Relaxed structures from a DFT study of the aqueous equilibrium [Zn(H2O)6]²⁺ + C3H5NO2S²⁻ ⇌ [Zn(C3H5NO2S)(H2O)2] + 4 H2O; ligand, in any protonation state: L-cysteinate

They can include metastable forms and fragments. Learned potentials proposed many of the starting structures.

A dissolved species (3 C, 11 H, 1 N, 5 O, 1 S and 1 Zn atoms, singlet), relaxed in B3LYP-D4 in a continuum of water:
22
pbc="F F F"
Zn -0.294 0.607 0.775
N 0.303 -1.254 -0.163
C -0.066 -1.171 -1.588
C -1.515 -0.678 -1.715
S -1.814 0.954 -0.911
C 0.926 -0.3 -2.393
O 0.711 -0.208 -3.624
O 1.908 0.234 -1.79
H 1.3 -1.453 -0.061
H -0.197 -2.035 0.268
H -0.017 -2.172 -2.053
H -2.181 -1.432 -1.268
H -1.773 -0.596 -2.779
O 1.664 1.355 0.56
O -0.669 2.454 1.946
O -0.527 -0.361 2.642
H -0.408 0.204 3.423
H 1.89 0.915 -0.317
H -1.532 2.463 2.391
H 0.023 -1.146 2.798
H -0.021 2.622 2.65
H 2.289 0.998 1.211

A dissolved species (3 C, 13 H, 1 N, 6 O, 1 S and 1 Zn atoms, singlet), relaxed in B3LYP-D4 in a continuum of water:
25
pbc="F F F"
Zn 0.18 0.377 -0.694
N -0.349 -1.3 0.537
C -0.299 -0.917 1.961
C 0.954 -0.069 2.229
S 1.028 1.467 1.214
C -1.591 -0.204 2.415
O -1.658 0.11 3.627
O -2.515 -0.01 1.567
H -1.269 -1.68 0.304
H 0.328 -2.046 0.363
H -0.229 -1.821 2.592
H 0.977 0.204 3.292
H 1.843 -0.688 2.027
O 2.214 -0.534 -1.215
O -0.356 -0.813 -2.494
O -1.929 0.953 -0.815
O 0.565 2.001 -2.152
H 2.505 -0.37 -2.126
H 2.818 -0.009 -0.662
H 0.299 -0.787 -3.209
H -1.175 -0.474 -2.89
H -2.237 0.61 0.074
H -2.034 1.916 -0.774
H 1.467 2.358 -2.096
H 0.462 1.725 -3.077

A dissolved species (3 C, 11 H, 1 N, 5 O, 1 S and 1 Zn atoms, singlet), relaxed in B3LYP-D4 in a continuum of water:
22
pbc="F F F"
Zn 1.542 -1.382 0.314
N -0.6 2.543 -0.485
C -1.188 1.214 -0.823
C -0.25 0.466 -1.781
S 1.491 0.34 -1.199
C -1.473 0.425 0.466
O -1.084 0.913 1.558
O -2.047 -0.685 0.31
H -1.113 3.006 0.276
H -0.597 3.168 -1.303
H -2.145 1.402 -1.331
H -0.678 -0.526 -1.972
H -0.223 1.007 -2.738
O 0.916 -0.803 2.268
O 3.013 -2.512 0.77
O -0.164 -2.583 0.027
H 3.626 -2.597 0.026
H 0.178 -0.148 2.197
H -0.967 -2.013 0.148
H -0.236 -3.291 0.687
H 1.619 -0.357 2.767
H 0.381 2.415 -0.18

A dissolved species (3 C, 9 H, 1 N, 4 O, 1 S and 1 Zn atoms, singlet), relaxed in B3LYP-D4 in a continuum of water:
19
pbc="F F F"
Zn -0.228 0.341 0.916
N -0.013 0.732 -1.198
C 0.614 -0.559 -1.526
C 2.002 -0.633 -0.856
S 1.991 -0.326 0.971
C -0.304 -1.689 -1.014
O -1.05 -1.401 -0.016
O -0.245 -2.806 -1.564
H 0.603 1.51 -1.445
H -0.888 0.86 -1.712
H 0.751 -0.692 -2.611
H 2.434 -1.625 -1.051
H 2.65 0.115 -1.338
O -1.188 -0.198 2.747
O -0.938 2.278 1.36
H -1.205 -1.161 2.875
H -2.115 0.085 2.827
H -1.238 2.803 0.6
H -1.633 2.367 2.034

A dissolved species with 12 outer waters (3 C, 37 H, 1 N, 18 O, 1 S and 1 Zn atoms, singlet), relaxed in B3LYP-D4 in a continuum of water:
61
pbc="F F F"
Zn -0.206 -0.337 -0.35
N -1.306 -1.982 0.56
C -1.142 -1.909 2.02
C 0.348 -1.78 2.359
S 1.144 -0.331 1.552
C -1.99 -0.776 2.634
O -1.794 -0.509 3.844
O -2.859 -0.202 1.909
H -2.293 -1.99 0.301
H -0.908 -2.86 0.217
H -1.51 -2.835 2.5
H 0.47 -1.688 3.445
H 0.868 -2.693 2.034
O 3.288 -1.95 -0.333
O -0.192 -1.327 -2.185
O -2.023 0.73 -0.45
O 0.823 1.364 -1.298
H 3.536 -1.392 -1.105
H 2.71 -1.383 0.226
H 0.386 -0.878 -2.85
H -1.133 -1.262 -2.514
H -2.461 0.456 0.399
H -1.838 1.702 -0.377
H 1.651 1.602 -0.808
H 1.106 1.114 -2.208
O 2.103 4.004 1.787
H 1.255 3.575 2.058
H 1.84 4.803 1.306
O -4.966 -1.672 0.917
H -5.692 -1.049 0.757
H -4.229 -1.121 1.271
O -0.152 2.552 2.309
H -0.81 2.49 3.045
H 0.167 1.63 2.169
O 3.029 2.059 0.141
H 3.263 1.339 0.749
H 2.742 2.811 0.727
O -2.787 -0.885 -2.673
H -2.74 -0.196 -1.979
H -3.282 -1.627 -2.246
O -1.019 3.236 -0.234
H -0.294 2.826 -0.749
H -0.746 3.084 0.703
O 1.279 -3.62 -1.352
H 2.021 -3.091 -0.98
H 0.672 -2.935 -1.697
O 1.575 0.124 -3.626
H 2.505 -0.128 -3.388
H 1.58 0.381 -4.56
O 4.923 1.953 -1.83
H 4.765 2.644 -2.49
H 4.264 2.122 -1.113
O 4.002 -0.473 -2.615
H 4.669 -0.934 -3.146
H 4.403 0.406 -2.378
O -1.966 2.151 4.337
H -2.851 2.481 4.12
H -2.019 1.168 4.203
O -4.155 -2.894 -1.394
H -3.57 -3.619 -1.127
H -4.453 -2.477 -0.546

A dissolved species with 12 outer waters (3 C, 33 H, 1 N, 16 O, 1 S and 1 Zn atoms, singlet), relaxed in B3LYP-D4 in a continuum of water:
55
pbc="F F F"
Zn 0.072 1.006 0.033
N 0.406 0.894 -2.109
C 1.231 -0.318 -2.116
C 2.567 -0.044 -1.395
S 2.386 0.692 0.295
C 0.44 -1.42 -1.399
O -0.349 -1.036 -0.478
O 0.613 -2.617 -1.729
H 0.905 1.682 -2.525
H -0.455 0.739 -2.644
H 1.463 -0.671 -3.134
H 3.133 -0.982 -1.313
H 3.152 0.65 -2.015
O -0.904 0.808 1.884
O -1.087 2.723 -0.232
H -0.544 0.08 2.458
H -1.853 0.54 1.718
H -0.628 3.369 -0.844
H -1.24 3.187 0.629
O 0.3 4.285 -1.868
H 0.164 5.24 -1.77
H 1.223 4.116 -1.547
O -3.273 1.251 -1.122
H -4.054 1.776 -1.354
H -2.578 1.902 -0.869
O 0.683 -4.037 0.632
H -0.195 -3.831 1.004
H 0.64 -3.635 -0.268
O 2.113 -2.082 1.968
H 1.656 -2.771 1.423
H 2.185 -1.277 1.401
O -0.114 -1.33 3.314
H 0.76 -1.625 2.947
H -0.013 -1.293 4.277
O -3.368 -0.093 1.312
H -3.028 -1.009 1.217
H -3.426 0.276 0.401
O -1.802 -2.488 1.3
H -1.278 -2.027 0.598
H -1.367 -2.196 2.126
O 2.794 3.633 -0.959
H 3.151 4.252 -0.304
H 2.7 2.777 -0.473
O -2.281 -0.349 -3.215
H -2.661 0.17 -2.474
H -2.252 -1.275 -2.897
O -1.418 3.485 2.364
H -0.688 4.002 2.739
H -1.157 2.545 2.482
O 4.666 -2.903 2.64
H 4.772 -2.701 3.582
H 3.75 -2.608 2.423
O -2.116 -3.1 -2.405
H -1.178 -3.113 -2.123
H -2.616 -3.246 -1.587
